Relaxed structures from a DFT study of Ru(MeCp) adsorbed on Ru(0001)

They can include metastable forms and reference structures, such as a clean host or a free molecule. Learned potentials proposed many of the starting structures, and made any amorphous part.

A slab (C6H7Ru65), relaxed in rev-vdW-DF2 with the first 32 atoms held:
78
Lattice="10.8425 0 0 -5.4212 9.3898 0 0 0 25" pbc="T T F"
Ru 0 1.565 6
Ru 2.711 1.565 6
Ru 5.421 1.565 6
Ru 8.132 1.565 6
Ru -1.355 3.912 6
Ru 1.355 3.912 6
Ru 4.066 3.912 6
Ru 6.777 3.912 6
Ru -2.711 6.26 6
Ru 0 6.26 6
Ru 2.711 6.26 6
Ru 5.421 6.26 6
Ru -4.066 8.607 6
Ru -1.355 8.607 6
Ru 1.355 8.607 6
Ru 4.066 8.607 6
Ru 1.355 0.783 8.138
Ru 4.066 0.783 8.138
Ru 6.777 0.783 8.138
Ru 9.487 0.783 8.138
Ru 0 3.13 8.138
Ru 2.711 3.13 8.138
Ru 5.421 3.13 8.138
Ru 8.132 3.13 8.138
Ru -1.355 5.477 8.138
Ru 1.355 5.477 8.138
Ru 4.066 5.477 8.138
Ru 6.777 5.477 8.138
Ru -2.711 7.825 8.138
Ru 0 7.825 8.138
Ru 2.711 7.825 8.138
Ru 5.421 7.825 8.138
Ru 0.007 1.564 10.267
Ru 2.721 1.558 10.262
Ru 5.419 1.559 10.265
Ru 8.136 1.563 10.265
Ru -1.349 3.908 10.264
Ru 1.36 3.916 10.261
Ru 4.073 3.908 10.274
Ru 6.782 3.918 10.262
Ru -2.701 6.26 10.285
Ru 0.006 6.257 10.285
Ru 2.711 6.255 10.263
Ru 5.432 6.256 10.261
Ru -4.06 8.604 10.262
Ru -1.35 8.6 10.284
Ru 1.362 8.604 10.264
Ru 4.07 8.603 10.267
Ru 1.355 0.783 12.334
Ru 4.067 0.769 12.344
Ru 6.773 0.786 12.334
Ru 9.492 0.781 12.326
Ru 0.006 3.127 12.336
Ru 8.126 3.132 12.334
Ru -1.354 5.464 12.335
Ru 1.354 5.479 12.345
Ru 6.79 5.484 12.342
Ru -2.716 7.828 12.336
Ru 0.013 7.831 12.335
Ru 2.715 7.821 12.335
Ru 5.42 7.824 12.332
Ru 2.585 3.054 12.38
Ru 5.543 3.062 12.374
Ru 4.071 5.623 12.372
Ru 4.062 3.903 14.13
H 5.188 7.034 15.629
H 3.415 7.169 15.615
H 6.298 4.516 16.025
H 1.937 4.835 16.027
C 4.154 5.19 16.032
H 5.283 2.008 16.065
H 2.575 2.206 16.067
C 4.708 2.93 16.069
C 3.278 3.034 16.067
C 5.242 4.254 16.05
C 2.943 4.422 16.053
C 4.265 6.677 16.11
H 4.281 7.001 17.164

A slab (C6H7Ru65), relaxed in rev-vdW-DF2 with the first 32 atoms held:
78
Lattice="10.8425 0 0 -5.4212 9.3898 0 0 0 25" pbc="T T F"
Ru 0 1.565 6
Ru 2.711 1.565 6
Ru 5.421 1.565 6
Ru 8.132 1.565 6
Ru -1.355 3.912 6
Ru 1.355 3.912 6
Ru 4.066 3.912 6
Ru 6.777 3.912 6
Ru -2.711 6.26 6
Ru 0 6.26 6
Ru 2.711 6.26 6
Ru 5.421 6.26 6
Ru -4.066 8.607 6
Ru -1.355 8.607 6
Ru 1.355 8.607 6
Ru 4.066 8.607 6
Ru 1.355 0.783 8.138
Ru 4.066 0.783 8.138
Ru 6.777 0.783 8.138
Ru 9.487 0.783 8.138
Ru 0 3.13 8.138
Ru 2.711 3.13 8.138
Ru 5.421 3.13 8.138
Ru 8.132 3.13 8.138
Ru -1.355 5.477 8.138
Ru 1.355 5.477 8.138
Ru 4.066 5.477 8.138
Ru 6.777 5.477 8.138
Ru -2.711 7.825 8.138
Ru 0 7.825 8.138
Ru 2.711 7.825 8.138
Ru 5.421 7.825 8.138
Ru 0.007 1.564 10.267
Ru 2.721 1.557 10.259
Ru 5.42 1.558 10.265
Ru 8.136 1.563 10.265
Ru -1.349 3.908 10.263
Ru 1.36 3.916 10.263
Ru 4.072 3.909 10.275
Ru 6.782 3.917 10.264
Ru -2.701 6.26 10.284
Ru 0.006 6.257 10.284
Ru 2.711 6.254 10.263
Ru 5.432 6.255 10.26
Ru -4.06 8.604 10.261
Ru -1.35 8.6 10.285
Ru 1.362 8.604 10.264
Ru 4.071 8.601 10.267
Ru 1.355 0.783 12.333
Ru 4.066 0.769 12.342
Ru 6.772 0.787 12.334
Ru 9.491 0.78 12.326
Ru 0.004 3.127 12.335
Ru 8.125 3.132 12.334
Ru -1.354 5.464 12.335
Ru 1.355 5.478 12.346
Ru 6.792 5.484 12.339
Ru -2.716 7.828 12.336
Ru 0.012 7.83 12.335
Ru 2.716 7.822 12.336
Ru 5.419 7.824 12.333
Ru 2.584 3.051 12.378
Ru 5.541 3.062 12.372
Ru 4.072 5.624 12.381
Ru 4.043 3.916 14.132
H 6.976 5.428 15.641
H 5.75 6.718 15.658
H 3.66 1.641 16.016
H 6.104 2.809 15.997
C 5.149 3.328 16.026
C 3.859 2.71 16.05
H 1.798 3.605 16.059
C 2.876 3.745 16.065
C 4.975 4.752 16.062
C 3.565 5.002 16.068
C 6.058 5.777 16.136
H 3.102 5.986 16.071
H 6.302 5.994 17.19

A slab (C6H7Ru65), relaxed in rev-vdW-DF2 with the first 32 atoms held:
78
Lattice="10.8425 0 0 -5.4212 9.3898 0 0 0 25" pbc="T T F"
Ru 0 1.565 6
Ru 2.711 1.565 6
Ru 5.421 1.565 6
Ru 8.132 1.565 6
Ru -1.355 3.912 6
Ru 1.355 3.912 6
Ru 4.066 3.912 6
Ru 6.777 3.912 6
Ru -2.711 6.26 6
Ru 0 6.26 6
Ru 2.711 6.26 6
Ru 5.421 6.26 6
Ru -4.066 8.607 6
Ru -1.355 8.607 6
Ru 1.355 8.607 6
Ru 4.066 8.607 6
Ru 1.355 0.783 8.138
Ru 4.066 0.783 8.138
Ru 6.777 0.783 8.138
Ru 9.487 0.783 8.138
Ru 0 3.13 8.138
Ru 2.711 3.13 8.138
Ru 5.421 3.13 8.138
Ru 8.132 3.13 8.138
Ru -1.355 5.477 8.138
Ru 1.355 5.477 8.138
Ru 4.066 5.477 8.138
Ru 6.777 5.477 8.138
Ru -2.711 7.825 8.138
Ru 0 7.825 8.138
Ru 2.711 7.825 8.138
Ru 5.421 7.825 8.138
Ru 0.001 1.559 10.264
Ru 2.722 1.561 10.26
Ru 5.43 1.565 10.285
Ru 8.137 1.562 10.284
Ru -1.349 3.909 10.264
Ru 1.36 3.907 10.267
Ru 4.072 3.909 10.261
Ru 6.782 3.905 10.284
Ru -2.712 6.254 10.266
Ru 0.004 6.258 10.266
Ru 2.718 6.259 10.267
Ru 5.431 6.252 10.261
Ru -4.06 8.603 10.274
Ru -1.35 8.612 10.264
Ru 1.361 8.603 10.264
Ru 4.07 8.611 10.261
Ru 4.079 0.789 12.342
Ru 6.778 0.769 12.335
Ru 9.485 0.783 12.345
Ru 0.005 3.127 12.335
Ru 2.71 3.129 12.333
Ru 5.416 3.133 12.336
Ru 8.144 3.136 12.335
Ru -1.36 5.482 12.334
Ru 1.359 5.475 12.327
Ru 4.065 5.478 12.334
Ru 6.777 5.464 12.343
Ru -0.007 7.827 12.334
Ru 2.715 7.822 12.335
Ru 1.361 0.928 12.376
Ru 5.294 7.748 12.379
Ru -2.591 7.757 12.373
Ru -4.086 8.606 14.13
H 1.04 2.503 15.634
H -0.619 1.865 15.684
C 2.291 0.011 16.044
H 3.134 0.697 16.011
H -2.14 7.381 16.022
C -3.052 7.973 16.042
C 0.91 0.396 16.052
C 0.377 1.788 16.142
H 6.17 6.413 16.055
C 6.454 7.462 16.069
H 4.473 8.52 16.06
C 5.559 8.574 16.064
H 0.292 2.093 17.199
